Relaxed point defects in TiAlAsO6 (C2)

Each is one defect in a periodic cell, named by the atoms that it adds and removes. Nearby atoms may have rearranged, and its site needn't be the most stable one. Unless it was free, the lattice is the bulk crystal's, which may come from another functional.

One interstitial F atom (Al8As8FO48Ti8, charge -1), loosely relaxed in r2SCAN:
73
Lattice="-9.8809 0 0.0036 -1.876 8.8973 5.1908 1.876 8.8973 -5.1908" pbc="T T T"
O 0.628 8.219 -4.426
O -1.996 9.115 -3.98
O -4.989 8.9 -3.616
O -7.601 9.544 -3.152
O -2.841 11.172 -2.901
As -6.951 5.241 -2.56
As -1.028 5.203 -2.584
O -7.416 6.862 -2.567
Ti 0.923 8.024 -2.553
As -5.99 9.748 -2.584
Ti -4.004 12.501 -2.552
O -5.611 11.393 -2.501
As -2.019 9.725 -2.388
O -0.502 6.793 -2.328
O -0.283 9.469 -2.055
O -5.331 5.079 -1.992
O -5.334 14.041 -1.984
O -7.948 4.358 -1.555
O -2.969 8.553 -1.619
O -7.963 13.345 -1.548
O -0.925 4.442 -1.102
O -5.886 9.154 -1.032
O -0.89 13.282 -1.037
O -1.728 10.647 -0.779
O -3.655 3.799 -0.727
O -3.607 12.706 -0.699
O -8.585 8.369 -0.624
Al -2.039 3.565 -0.063
O -8.577 11.034 -0.144
Ti -9.861 0.9 0.022
O -1.43 1.943 0.025
O -8.513 2.072 -0.042
Ti -4.921 5.371 0.041
O -3.44 6.39 0.021
Al -2.893 8.036 0.042
Al -6.936 8.162 -0.029
Ti -0.045 9.882 -0.035
Al -1.959 12.306 0.017
Al -7.872 12.614 0.043
Ti -4.924 14.299 0.045
O -3.593 15.457 0
Al -6.942 17.012 0.011
Al -7.852 3.678 0.064
O -6.234 6.576 0.073
O -6.351 15.385 0.14
Al -2.915 17.06 0.145
O -6.244 3.948 0.729
O -6.247 12.741 0.739
O -1.302 8.356 0.767
O -8.928 4.648 1.061
O -3.987 8.953 1.076
O -8.9 13.596 1.064
F -0.938 11.33 1.187
O -1.974 13.476 1.396
O -1.941 4.192 1.564
O -6.776 8.844 1.583
O -9.4 9.465 2.037
O -4.484 5.077 2.097
O -4.547 13.981 2.078
O -9.261 6.876 2.495
O -4.422 11.214 2.459
As -8.813 5.252 2.606
Ti -10.784 8.015 2.608
As -7.81 9.622 2.634
As -3.914 9.601 2.607
Ti -5.884 12.452 2.604
As -2.848 5.08 2.65
O -2.232 6.662 2.748
O -7.349 11.253 2.722
O -2.292 9.466 3.178
O -4.879 8.775 3.684
O -7.708 9.014 4.179
O -10.428 8.319 4.485

One interstitial F atom (Al8As8FO48Ti8, charge +1), loosely relaxed in r2SCAN:
73
Lattice="-9.8809 0 0.0036 -1.876 8.8973 5.1908 1.876 8.8973 -5.1908" pbc="T T T"
O 0.557 8.228 -4.439
O -2.165 8.947 -4.151
O -5.053 8.882 -3.621
O -7.68 9.561 -3.135
O -2.662 11.166 -2.679
O -7.432 6.911 -2.605
Ti 0.894 7.983 -2.632
As -2.142 9.558 -2.609
As -6.058 9.694 -2.568
Ti -4.076 12.452 -2.583
As -1.029 5.081 -2.529
As -6.966 5.277 -2.53
O -0.416 6.664 -2.452
O -5.592 11.318 -2.484
O -5.351 5.132 -1.965
O -0.521 9.419 -1.992
O -5.373 14.024 -2.009
O -3.091 8.658 -1.58
O -7.998 4.448 -1.518
O -7.998 13.376 -1.503
O -0.97 4.481 -0.984
O -5.935 9.073 -1.033
O -1.04 13.447 -0.988
O -3.708 3.817 -0.68
O -3.769 12.702 -0.709
O -8.635 8.304 -0.629
O -9.424 11.404 -0.287
O -8.59 2.098 -0.066
Ti -0.055 0.951 0.009
Al -2.101 3.583 0.014
O -3.5 6.408 0.036
Al -6.961 8.118 0.01
Ti -9.867 9.606 -0.008
O -8.08 10.813 -0.041
F -1.809 10.834 0.012
Al -2.173 12.539 -0.025
Ti -4.98 14.271 0.041
O -3.483 15.262 0.03
Al -6.983 17.05 -0.017
O -1.524 1.946 0.081
Al -7.916 3.7 0.066
Ti -4.958 5.37 0.063
O -6.327 6.516 0.127
Al -2.96 8.05 0.052
Al -7.888 12.643 0.084
O -6.307 15.459 0.075
Al -2.938 16.901 0.053
O -1.324 8.366 0.697
O -6.287 3.865 0.751
O -6.267 12.825 0.776
O -8.987 4.64 1.088
O -4.046 8.979 1.057
O -8.94 13.599 1.109
O -1.978 4.22 1.64
O -6.883 8.865 1.598
O -1.99 13.035 1.628
O -9.51 9.572 1.994
O -4.556 5.051 2.085
O -4.531 13.952 2.101
O -9.35 6.893 2.492
O -4.554 11.175 2.524
As -2.931 5.139 2.646
As -8.866 5.265 2.619
As -3.985 9.583 2.604
As -7.89 9.724 2.611
Ti -5.916 12.485 2.646
O -2.345 6.739 2.714
Ti -0.971 8.022 2.653
O -7.454 11.353 2.707
O -2.351 9.516 3.162
O -4.909 8.652 3.63
O -7.829 9.136 4.158
O -10.494 8.32 4.478

One interstitial F atom (Al8As8FO48Ti8, charge +3), loosely relaxed in r2SCAN:
73
Lattice="-9.8809 0 0.0036 -1.876 8.8973 5.1908 1.876 8.8973 -5.1908" pbc="T T T"
O 0.666 8.511 -4.642
O -2.102 8.901 -4.155
O -4.934 8.673 -3.547
O -7.488 9.549 -3.271
O -0.447 6.958 -3.067
As -0.959 5.342 -2.805
O -7.482 6.807 -2.79
O -2.513 11.17 -2.782
O -5.396 11.298 -2.783
As -6.924 5.196 -2.677
Ti -8.814 8.092 -2.578
As -2.001 9.56 -2.635
As -5.868 9.693 -2.62
Ti -3.871 12.446 -2.622
O -5.314 5.114 -2.055
O -0.37 9.491 -2.051
O -5.314 13.917 -2.115
O -7.913 4.368 -1.617
O -2.964 8.733 -1.551
O -7.876 13.019 -1.615
O -0.839 5.154 -1.143
O -5.882 9.297 -1.012
O -0.891 13.351 -1.043
O -3.553 3.933 -0.824
O -8.505 8.25 -0.774
O -3.611 12.606 -0.793
O -0.742 2.475 -0.343
F -8.218 2.01 -0.201
O -3.42 15.183 -0.178
Ti -9.718 0.564 -0.1
Al -2.189 4.83 -0.117
Ti -5 5.358 -0.051
O -3.266 6.296 -0.056
Ti -4.905 14.184 -0.092
Al -7.74 3.681 -0.032
O -6.15 6.66 0.002
Al -2.862 8.01 0.025
Al -6.875 8.247 -0.023
Ti -9.869 9.783 0.014
O -8.457 10.845 -0.001
Al -2.008 12.443 -0.034
Al -7.797 12.454 0.037
O -6.247 15.335 -0.012
Al -6.782 16.963 0.006
O -1.411 10.819 0.078
Al -2.862 16.799 0.114
O -1.786 2.869 0.267
O -6.123 3.942 0.601
O -1.234 8.157 0.726
O -6.158 12.681 0.678
O -8.917 4.446 0.989
O -8.86 13.488 0.976
O -3.981 8.826 1.08
O -1.761 4.742 1.602
O -6.832 8.84 1.61
O -1.889 13.141 1.57
O -4.472 13.958 1.941
O -4.457 5.066 2.032
O -9.457 9.464 2.059
As -8.827 5.036 2.548
O -9.408 6.645 2.494
Ti -10.735 7.917 2.521
O -4.468 11.093 2.484
Ti -5.803 12.4 2.519
As -3.942 9.481 2.604
As -7.834 9.697 2.629
As -2.895 5.288 2.733
O -7.379 11.33 2.684
O -2.442 6.911 2.943
O -2.281 9.493 3.185
O -4.871 8.657 3.695
O -7.733 9.139 4.189
O -10.329 8.278 4.517

One interstitial F atom (Al8As8FO48Ti8, atomic moments summing to 0.9 μB), loosely relaxed in r2SCAN:
73
Lattice="-9.8809 0 0.0036 -1.876 8.8973 5.1908 1.876 8.8973 -5.1908" pbc="T T T"
O 0.573 8.231 -4.448
O -2.173 8.923 -4.146
O -5.046 8.902 -3.625
O -7.679 9.566 -3.129
O -2.654 11.159 -2.676
O -7.413 6.903 -2.607
Ti 0.899 8.004 -2.604
As -2.152 9.543 -2.605
As -6.059 9.699 -2.565
Ti -4.073 12.454 -2.577
As -1.035 5.096 -2.527
As -6.966 5.274 -2.531
O -0.463 6.681 -2.456
O -5.615 11.329 -2.476
O -5.35 5.121 -1.964
O -0.533 9.417 -2.002
O -5.364 14.031 -2.003
O -3.107 8.651 -1.571
O -7.991 4.438 -1.513
O -7.992 13.403 -1.503
O -0.98 4.475 -0.987
O -5.924 9.061 -1.036
O -1.046 13.442 -0.993
O -3.711 3.802 -0.681
O -3.775 12.695 -0.695
O -8.613 8.27 -0.638
O -9.399 11.419 -0.328
O -8.599 2.097 -0.06
O -8.057 10.81 -0.062
Ti -0.061 0.935 0.011
Al -2.104 3.577 0.016
O -3.5 6.395 0.02
Al -6.96 8.11 0.007
Ti -9.865 9.614 -0.027
F -1.818 10.847 0.04
Al -2.175 12.543 -0.021
Ti -4.98 14.273 0.04
O -3.48 15.26 0.018
Al -6.989 17.056 -0.02
O -1.53 1.941 0.087
Al -7.916 3.691 0.073
Ti -4.957 5.355 0.067
O -6.316 6.511 0.14
Al -2.953 8.036 0.061
Al -7.896 12.634 0.069
O -6.3 15.469 0.094
Al -2.921 16.896 0.065
O -6.282 3.849 0.742
O -1.323 8.352 0.687
O -6.274 12.825 0.77
O -8.976 4.641 1.093
O -4.05 8.96 1.066
O -8.938 13.582 1.112
O -1.986 4.219 1.639
O -6.877 8.87 1.593
O -1.992 13.052 1.629
O -9.516 9.594 1.997
O -4.559 5.047 2.083
O -4.537 13.946 2.098
O -9.293 6.919 2.492
O -4.555 11.171 2.515
As -2.932 5.154 2.646
As -8.855 5.289 2.618
Ti -0.96 8.048 2.643
As -3.986 9.578 2.61
As -7.902 9.717 2.6
Ti -5.923 12.482 2.639
O -2.389 6.755 2.705
O -7.453 11.346 2.703
O -2.358 9.542 3.167
O -4.917 8.66 3.643
O -7.827 9.136 4.153
O -10.5 8.324 4.499

One interstitial F atom (Al8As8FO48Ti8, charge +2, atomic moments summing to 0.9 μB), loosely relaxed in r2SCAN:
73
Lattice="-9.8809 0 0.0036 -1.876 8.8973 5.1908 1.876 8.8973 -5.1908" pbc="T T T"
O 0.661 8.498 -4.658
O -2.081 8.955 -4.19
O -4.884 8.826 -3.601
O -7.498 9.558 -3.301
O -0.455 6.951 -2.961
O -7.486 6.805 -2.827
As -6.958 5.188 -2.651
As -0.99 5.344 -2.724
O -2.638 11.102 -2.695
O -5.497 11.379 -2.689
Ti -8.828 8.084 -2.62
As -2.023 9.521 -2.629
As -5.892 9.745 -2.645
Ti -3.908 12.47 -2.564
O -5.347 5.107 -2.065
O -0.384 9.519 -2.068
O -5.323 13.966 -2.052
O -2.907 8.555 -1.59
O -7.922 13.151 -1.558
O -7.946 4.415 -1.548
O -0.887 5.13 -1.075
O -5.865 9.256 -1.065
O -0.935 13.456 -0.96
O -3.655 3.89 -0.821
O -8.497 8.261 -0.813
O -3.624 12.65 -0.738
O -0.32 2.566 -0.374
Ti -9.746 0.655 -0.127
F -7.996 1.953 -0.147
Al -2.2 4.584 -0.068
Al -6.863 8.215 -0.075
O -8.451 10.863 -0.066
O -3.458 15.25 -0.129
O -1.608 2.661 -0.043
Al -7.757 3.676 0.017
Ti -4.974 5.315 -0.041
O -3.224 6.184 0.025
O -6.11 6.65 -0.017
Al -2.825 7.897 0.024
Ti -9.868 9.803 -0.022
Al -2.017 12.481 0.014
Ti -4.937 14.238 -0.032
Al -2.866 16.871 0.04
Al -6.807 17.022 -0.013
O -1.398 10.859 0.078
Al -7.816 12.48 0.052
O -6.29 15.384 0.06
O -6.14 3.942 0.658
O -1.209 8.177 0.703
O -6.186 12.724 0.691
O -8.905 4.496 1.038
O -3.949 8.809 1.013
O -8.933 13.413 1.03
O -6.819 8.859 1.538
O -1.929 13.146 1.632
O -1.86 4.479 1.654
O -9.447 9.49 2.021
O -4.498 13.986 1.986
O -4.489 5.059 2.078
O -4.484 11.094 2.402
O -9.381 6.709 2.498
Ti -10.751 7.95 2.517
As -3.939 9.495 2.529
As -8.827 5.097 2.587
As -7.824 9.682 2.583
Ti -5.828 12.41 2.552
As -2.895 5.241 2.728
O -7.392 11.317 2.669
O -2.393 6.863 2.844
O -2.293 9.471 3.135
O -4.87 8.653 3.608
O -7.679 9.055 4.11
O -10.34 8.347 4.494
